Relaxed structures: C2221 BaNb2O6(001) on R-3m Cs2O(10-14)

2 cells of BaNb2O6(001) on 3 of Cs2O(10-14), with [100] along [20-2-1]; the film is strained by +3.5% and +1.8% in the plane and −1.3% along its normal. The learned potential PET-MAD placed the film on the substrate, for up to three pairs of terminations. DFT then relaxed up to 6 Å on each side of the interface, with the rest of the substrate held and the rest of the film rigid, and the same atoms of each slab alone.

The strained slab of C2221 BaNb2O6(001) alone (16 Ba, 32 Nb and 96 O atoms), relaxed in r2SCAN+rVV10:
144
Lattice="0 8.0178 0 -12.464 0 0 0 0 33.6" pbc="T T F"
O -5.432 3.534 6.539
O -11.664 7.543 6.539
Ba -3.365 2.018 7.12
Ba -9.597 6.027 7.12
O -12.42 1.966 7.733
O -6.188 5.975 7.733
Nb -12.386 0.106 8.049
O -8.082 3.859 7.951
Nb -6.154 4.115 8.049
O -1.85 7.868 7.951
O -1.85 3.869 8.136
O -8.082 7.878 8.136
O -5.767 1.482 8.279
O -11.999 5.491 8.279
Nb -12.35 3.745 8.67
Nb -6.118 7.753 8.67
O -10.674 0.048 9.139
O -4.442 4.057 9.139
O -10.566 3.371 9.251
O -4.334 7.38 9.251
O -2.834 1.801 9.665
O -9.066 5.81 9.665
Nb -8.935 0.032 9.876
Nb -8.742 3.992 9.89
Nb -2.704 4.041 9.876
Nb -2.51 8.001 9.89
O -8.652 1.805 10.237
O -6.862 3.969 10.207
O -2.42 5.814 10.237
O -0.63 7.978 10.207
O -0.623 3.658 10.398
O -6.854 7.667 10.398
O -3.249 0.062 11.737
Ba -5.902 1.856 11.733
O -3.322 3.606 11.736
O -9.481 4.071 11.737
Ba -12.134 5.865 11.733
O -9.554 7.615 11.736
Ba -11.444 1.817 11.832
Ba -5.212 5.826 11.832
O -0.586 0.046 13.149
O -8.574 1.859 13.136
O -0.625 3.596 13.148
O -6.818 4.055 13.149
O -2.342 5.868 13.136
O -6.857 7.605 13.148
Nb -8.748 3.65 13.497
Nb -2.594 3.625 13.547
Nb -8.826 7.634 13.547
Nb -2.516 7.659 13.497
O -2.776 1.842 13.918
O -9.008 5.851 13.918
O -10.535 0.257 14.267
O -10.534 3.453 14.264
O -4.303 4.266 14.267
O -4.302 7.462 14.264
O -5.816 1.841 14.612
O -12.048 5.849 14.612
Nb -12.341 3.644 15.027
Nb -6.036 3.616 14.98
Nb -12.268 7.625 14.98
Nb -6.109 7.653 15.027
O -8.017 0.047 15.386
O -0.02 1.857 15.398
O -7.979 3.595 15.389
O -1.785 4.056 15.386
O -6.252 5.866 15.398
O -1.747 7.604 15.389
O -5.316 0.09 16.8
Ba -9.648 1.814 16.803
Ba -2.7 1.821 16.805
O -5.316 3.561 16.811
O -11.548 4.099 16.8
Ba -8.932 5.83 16.805
Ba -3.416 5.823 16.803
O -11.548 7.57 16.811
O -7.989 0.053 18.224
O -0.039 1.786 18.214
O -8.029 3.601 18.225
O -1.757 4.062 18.224
O -6.271 5.795 18.214
O -1.797 7.61 18.225
Nb -6.024 0.023 18.625
Nb -12.255 4.032 18.625
Nb -6.1 4.004 18.576
Nb -12.332 8.013 18.576
O -5.839 1.806 18.996
O -12.071 5.814 18.996
O -10.545 0.194 19.348
O -4.313 4.203 19.348
O -10.548 3.391 19.354
O -4.316 7.4 19.354
O -2.798 1.807 19.688
O -9.03 5.816 19.688
Nb -8.739 0.006 20.107
Nb -2.582 0.03 20.056
Nb -8.814 4.039 20.056
Nb -2.507 4.015 20.107
O -0.636 0.05 20.467
O -8.594 1.792 20.476
O -0.599 3.599 20.466
O -6.869 4.059 20.467
O -2.362 5.8 20.476
O -6.831 7.608 20.466
Ba -11.402 1.854 21.802
Ba -5.17 5.863 21.802
O -3.309 0.048 21.861
Ba -5.923 1.768 21.893
O -3.252 3.621 21.906
O -9.541 4.057 21.861
Ba -12.155 5.777 21.893
O -9.484 7.63 21.906
O -6.687 4.001 23.219
O -0.455 8.01 23.219
O -0.579 3.627 23.347
O -6.811 7.636 23.347
O -8.564 1.888 23.384
O -2.332 5.897 23.384
Nb -2.435 3.575 23.707
Nb -8.858 3.694 23.698
Nb -8.667 7.584 23.707
Nb -2.626 7.703 23.698
O -2.645 1.778 23.869
O -8.877 5.787 23.869
O -10.554 3.465 24.413
O -4.322 7.474 24.413
O -10.395 0.164 24.594
O -4.163 4.173 24.594
Nb -6.051 3.758 24.94
Nb -12.283 7.767 24.94
O -5.821 1.937 25.071
O -12.053 5.946 25.071
Nb -12.289 3.646 25.516
O -7.957 3.659 25.492
Nb -6.057 7.655 25.516
O -1.725 7.668 25.492
O -1.702 3.998 25.649
O -7.934 8.007 25.649
O -12.245 1.698 25.674
O -6.013 5.706 25.674
Ba -9.579 1.858 26.468
Ba -3.346 5.867 26.468
O -11.442 3.886 27.044
O -5.21 7.895 27.044
